Relaxed structures: La4Al4SeS

In La4Al4SeS, every Al atom was replaced by Sc, Cr, Ga or In. Each began in the structure of La4Al4SeS, and the atoms and the lattice relaxed within its symmetry.

La4Al4SeS (C2/m), relaxed in SG4 (VASP):
{"group": "C2/m", "cell": {"a": 15.513, "b": 4.352, "c": 7.532, "beta": 99.27}, "sites": [["Al", "4i", 0.2427, 0, 0.4147], ["Al", "4i", 0.2434, 0.5, 0.914], ["La", "4i", 0.1051, 0.5, 0.196], ["La", "4i", 0.1066, 0, 0.7081], ["S", "2a", 0, 0, 0], ["Se", "2d", 0, 0.5, 0.5]]}

La4Al4SeS (C2/m), relaxed in r2SCAN+rVV10 (our DFT code):
{"group": "C2/m", "cell": {"a": 16.035, "b": 4.363, "c": 7.554, "beta": 99.01}, "sites": [["Al", "4i", 0.2405, 0, 0.4141], ["Al", "4i", 0.2419, 0.5, 0.9134], ["La", "4i", 0.1075, 0.5, 0.1972], ["La", "4i", 0.1091, 0, 0.7085], ["S", "2a", 0, 0, 0], ["Se", "2d", 0, 0.5, 0.5]]}

La4Al4SeS (C2/m), relaxed in HISS+SOC (our DFT code):
{"group": "C2/m", "cell": {"a": 16.079, "b": 4.357, "c": 7.545, "beta": 98.98}, "sites": [["Al", "4i", 0.2406, 0, 0.4141], ["Al", "4i", 0.2419, 0.5, 0.9135], ["La", "4i", 0.1079, 0.5, 0.1975], ["La", "4i", 0.1094, 0, 0.7084], ["S", "2a", 0, 0, 0], ["Se", "2d", 0, 0.5, 0.5]]}

La4Sc4SeS (C2/m), relaxed in PBEsol (our DFT code):
{"group": "C2/m", "cell": {"a": 11.079, "b": 5.378, "c": 9.185, "beta": 105.8}, "sites": [["La", "4i", 0.0743, 0, 0.701], ["La", "4i", 0.0801, 0.5, 0.1847], ["S", "2a", 0, 0, 0], ["Sc", "4i", 0.2314, 0, 0.0801], ["Sc", "4i", 0.2425, 0.5, 0.5767], ["Se", "2d", 0, 0.5, 0.5]]}

La4Sc4SeS (C2/m), relaxed in r2SCAN+rVV10 (our DFT code):
{"group": "C2/m", "cell": {"a": 11.288, "b": 5.443, "c": 9.342, "beta": 105.86}, "sites": [["La", "4i", 0.0762, 0, 0.7006], ["La", "4i", 0.0813, 0.5, 0.1857], ["S", "2a", 0, 0, 0], ["Sc", "4i", 0.2288, 0, 0.0787], ["Sc", "4i", 0.2391, 0.5, 0.5764], ["Se", "2d", 0, 0.5, 0.5]]}

La4Sc4SeS (C2/m), relaxed in HSE06 (our DFT code):
{"group": "C2/m", "cell": {"a": 11.494, "b": 5.442, "c": 9.426, "beta": 105.93}, "sites": [["La", "4i", 0.0845, 0, 0.7007], ["La", "4i", 0.0867, 0.5, 0.1893], ["S", "2a", 0, 0, 0], ["Sc", "4i", 0.226, 0, 0.0748], ["Sc", "4i", 0.2379, 0.5, 0.5786], ["Se", "2d", 0, 0.5, 0.5]]}

La4Sc4SeS (C2/m), relaxed in HISS+SOC (our DFT code):
{"group": "C2/m", "cell": {"a": 11.656, "b": 5.441, "c": 9.491, "beta": 105.69}, "sites": [["La", "4i", 0.089, 0.5, 0.1947], ["La", "4i", 0.0902, 0, 0.6995], ["S", "2a", 0, 0, 0], ["Sc", "4i", 0.2225, 0, 0.0733], ["Sc", "4i", 0.2351, 0.5, 0.5804], ["Se", "2d", 0, 0.5, 0.5]]}

La4Cr4SeS (C2/m), not the ground state, relaxed in PBEsol (our DFT code) (doubtful):
{"group": "C2/m", "cell": {"a": 17.293, "b": 3.888, "c": 6.73, "beta": 97.51}, "sites": [["Cr", "4i", 0.2493, 0.5, 0.9159], ["Cr", "4i", 0.2494, 0, 0.4173], ["La", "4i", 0.1141, 0.5, 0.1999], ["La", "4i", 0.1167, 0, 0.71], ["S", "2a", 0, 0, 0], ["Se", "2d", 0, 0.5, 0.5]]}

La4Cr4SeS (C2/m), not the ground state, relaxed in r2SCAN+rVV10 (our DFT code) (doubtful):
{"group": "C2/m", "cell": {"a": 17.582, "b": 3.914, "c": 6.781, "beta": 97.42}, "sites": [["Cr", "4i", 0.2497, 0, 0.4176], ["Cr", "4i", 0.2497, 0.5, 0.9161], ["La", "4i", 0.1147, 0.5, 0.2006], ["La", "4i", 0.1171, 0, 0.7098], ["S", "2a", 0, 0, 0], ["Se", "2d", 0, 0.5, 0.5]]}

La4Cr4SeS (C2/m), not the ground state, relaxed in HSE06 (our DFT code) (doubtful):
{"group": "C2/m", "cell": {"a": 17.699, "b": 3.901, "c": 6.718, "beta": 97.51}, "sites": [["Cr", "4i", 0.2498, 0.5, 0.5748], ["Cr", "4i", 0.2499, 0, 0.0777], ["La", "4i", 0.1144, 0.5, 0.2], ["La", "4i", 0.1169, 0, 0.7091], ["S", "2a", 0, 0, 0], ["Se", "2d", 0, 0.5, 0.5]]}

La4Cr4SeS (C2/m), not the ground state, relaxed in HISS+SOC (our DFT code) (doubtful):
{"group": "C2/m", "cell": {"a": 17.42, "b": 3.926, "c": 7.038, "beta": 97.31}, "sites": [["Cr", "4i", 0.2489, 0.5, 0.8964], ["Cr", "4i", 0.2495, 0.5, 0.5519], ["La", "4i", 0.1147, 0.5, 0.1992], ["La", "4i", 0.116, 0, 0.7113], ["S", "2a", 0, 0, 0], ["Se", "2d", 0, 0.5, 0.5]]}

La4Ga4SeS (C2/m), relaxed in PBEsol (our DFT code):
{"group": "C2/m", "cell": {"a": 15.733, "b": 4.242, "c": 7.348, "beta": 98.93}, "sites": [["Ga", "4i", 0.2363, 0, 0.4131], ["Ga", "4i", 0.2387, 0.5, 0.9119], ["La", "4i", 0.1085, 0.5, 0.197], ["La", "4i", 0.1104, 0, 0.7092], ["S", "2a", 0, 0, 0], ["Se", "2d", 0, 0.5, 0.5]]}

La4Ga4SeS (C2/m), relaxed in r2SCAN+rVV10 (our DFT code):
{"group": "C2/m", "cell": {"a": 16.086, "b": 4.259, "c": 7.378, "beta": 98.77}, "sites": [["Ga", "4i", 0.2347, 0, 0.4125], ["Ga", "4i", 0.237, 0.5, 0.9113], ["La", "4i", 0.1105, 0.5, 0.1984], ["La", "4i", 0.1123, 0, 0.7093], ["S", "2a", 0, 0, 0], ["Se", "2d", 0, 0.5, 0.5]]}

La4Ga4SeS (C2/m), relaxed in HSE06 (our DFT code):
{"group": "C2/m", "cell": {"a": 16.05, "b": 4.279, "c": 7.414, "beta": 98.82}, "sites": [["Ga", "4i", 0.2348, 0, 0.4125], ["Ga", "4i", 0.237, 0.5, 0.9114], ["La", "4i", 0.1099, 0.5, 0.1982], ["La", "4i", 0.1116, 0, 0.709], ["S", "2a", 0, 0, 0], ["Se", "2d", 0, 0.5, 0.5]]}

La4Ga4SeS (C2/m), relaxed in HISS+SOC (our DFT code):
{"group": "C2/m", "cell": {"a": 16.134, "b": 4.264, "c": 7.388, "beta": 98.74}, "sites": [["Ga", "4i", 0.2352, 0, 0.4126], ["Ga", "4i", 0.2372, 0.5, 0.9115], ["La", "4i", 0.1108, 0.5, 0.1988], ["La", "4i", 0.1125, 0, 0.7092], ["S", "2a", 0, 0, 0], ["Se", "2d", 0, 0.5, 0.5]]}

La4In4SeS (C2/m), relaxed in PBEsol (our DFT code):
{"group": "C2/m", "cell": {"a": 15.398, "b": 4.568, "c": 7.914, "beta": 99.83}, "sites": [["In", "4i", 0.2233, 0, 0.4106], ["In", "4i", 0.2287, 0.5, 0.9069], ["La", "4i", 0.0991, 0.5, 0.193], ["La", "4i", 0.0992, 0, 0.707], ["S", "2a", 0, 0, 0], ["Se", "2d", 0, 0.5, 0.5]]}

La4In4SeS (C2/m), relaxed in SG4 (VASP):
{"group": "C2/m", "cell": {"a": 15.291, "b": 4.573, "c": 7.922, "beta": 99.91}, "sites": [["In", "4i", 0.2242, 0, 0.4108], ["In", "4i", 0.2295, 0.5, 0.9072], ["La", "4i", 0.0986, 0.5, 0.1929], ["La", "4i", 0.0988, 0, 0.7068], ["S", "2a", 0, 0, 0], ["Se", "2d", 0, 0.5, 0.5]]}

La4In4SeS (C2/m), relaxed in r2SCAN+rVV10 (our DFT code):
{"group": "C2/m", "cell": {"a": 15.821, "b": 4.581, "c": 7.937, "beta": 99.59}, "sites": [["In", "4i", 0.2235, 0, 0.4101], ["In", "4i", 0.2278, 0.5, 0.907], ["La", "4i", 0.1011, 0.5, 0.1945], ["La", "4i", 0.1015, 0, 0.7069], ["S", "2a", 0, 0, 0], ["Se", "2d", 0, 0.5, 0.5]]}

La4In4SeS (C2/m), relaxed in HSE06 (our DFT code):
{"group": "C2/m", "cell": {"a": 15.833, "b": 4.593, "c": 7.954, "beta": 99.61}, "sites": [["In", "4i", 0.2242, 0, 0.4104], ["In", "4i", 0.2285, 0.5, 0.9073], ["La", "4i", 0.1009, 0.5, 0.1945], ["La", "4i", 0.1011, 0, 0.7069], ["S", "2a", 0, 0, 0], ["Se", "2d", 0, 0.5, 0.5]]}

La4In4SeS (C2/m), relaxed in HISS+SOC (our DFT code):
{"group": "C2/m", "cell": {"a": 15.924, "b": 4.577, "c": 7.929, "beta": 99.51}, "sites": [["In", "4i", 0.2252, 0, 0.4105], ["In", "4i", 0.2291, 0.5, 0.9077], ["La", "4i", 0.1017, 0.5, 0.195], ["La", "4i", 0.102, 0, 0.707], ["S", "2a", 0, 0, 0], ["Se", "2d", 0, 0.5, 0.5]]}

La4Sc4SeS (C2/m), held on the lattice of La4Al4SeS, relaxed in r2SCAN (our DFT code):
{"group": "C2/m", "cell": {"a": 16.147, "b": 4.372, "c": 7.569, "beta": 98.96}, "sites": [["La", "4i", 0.0858, 0.5, 0.1546], ["La", "4i", 0.1023, 0, 0.7101], ["S", "2a", 0, 0, 0], ["Sc", "4i", 0.2023, 0.5, 0.4621], ["Sc", "4i", 0.2423, 0, 0.1447], ["Se", "2d", 0, 0.5, 0.5]]}

La4Sc4SeS (C2/m), held on the lattice of La4Al4SeS, relaxed in PBEsol (our DFT code):
{"group": "C2/m", "cell": {"a": 15.589, "b": 4.353, "c": 7.533, "beta": 99.23}, "sites": [["La", "4i", 0.0895, 0.5, 0.149], ["La", "4i", 0.0997, 0, 0.7185], ["S", "2a", 0, 0, 0], ["Sc", "4i", 0.1865, 0.5, 0.4796], ["Sc", "4i", 0.2407, 0, 0.143], ["Se", "2d", 0, 0.5, 0.5]]}

La4Sc4SeS (C2/m), held on the lattice of La4Al4SeS, relaxed in r2SCAN+rVV10 (our DFT code):
{"group": "C2/m", "cell": {"a": 16.036, "b": 4.363, "c": 7.554, "beta": 99.01}, "sites": [["La", "4i", 0.0866, 0.5, 0.1531], ["La", "4i", 0.1022, 0, 0.7115], ["S", "2a", 0, 0, 0], ["Sc", "4i", 0.1998, 0.5, 0.4642], ["Sc", "4i", 0.2418, 0, 0.145], ["Se", "2d", 0, 0.5, 0.5]]}

La4Sc4SeS (C2/m), held on the lattice of La4Al4SeS, relaxed in HSE06 (our DFT code):
{"group": "C2/m", "cell": {"a": 15.995, "b": 4.364, "c": 7.556, "beta": 99.04}, "sites": [["La", "4i", 0.0842, 0.5, 0.1544], ["La", "4i", 0.1011, 0, 0.7091], ["S", "2a", 0, 0, 0], ["Sc", "4i", 0.2022, 0.5, 0.4626], ["Sc", "4i", 0.2411, 0, 0.1454], ["Se", "2d", 0, 0.5, 0.5]]}

La4Sc4SeS (C2/m), held on the lattice of La4Al4SeS, relaxed in HISS+SOC (our DFT code):
{"group": "C2/m", "cell": {"a": 16.079, "b": 4.357, "c": 7.545, "beta": 98.98}, "sites": [["La", "4i", 0.0848, 0.5, 0.1539], ["La", "4i", 0.101, 0, 0.7082], ["S", "2a", 0, 0, 0], ["Sc", "4i", 0.2036, 0.5, 0.4618], ["Sc", "4i", 0.2422, 0, 0.1459], ["Se", "2d", 0, 0.5, 0.5]]}
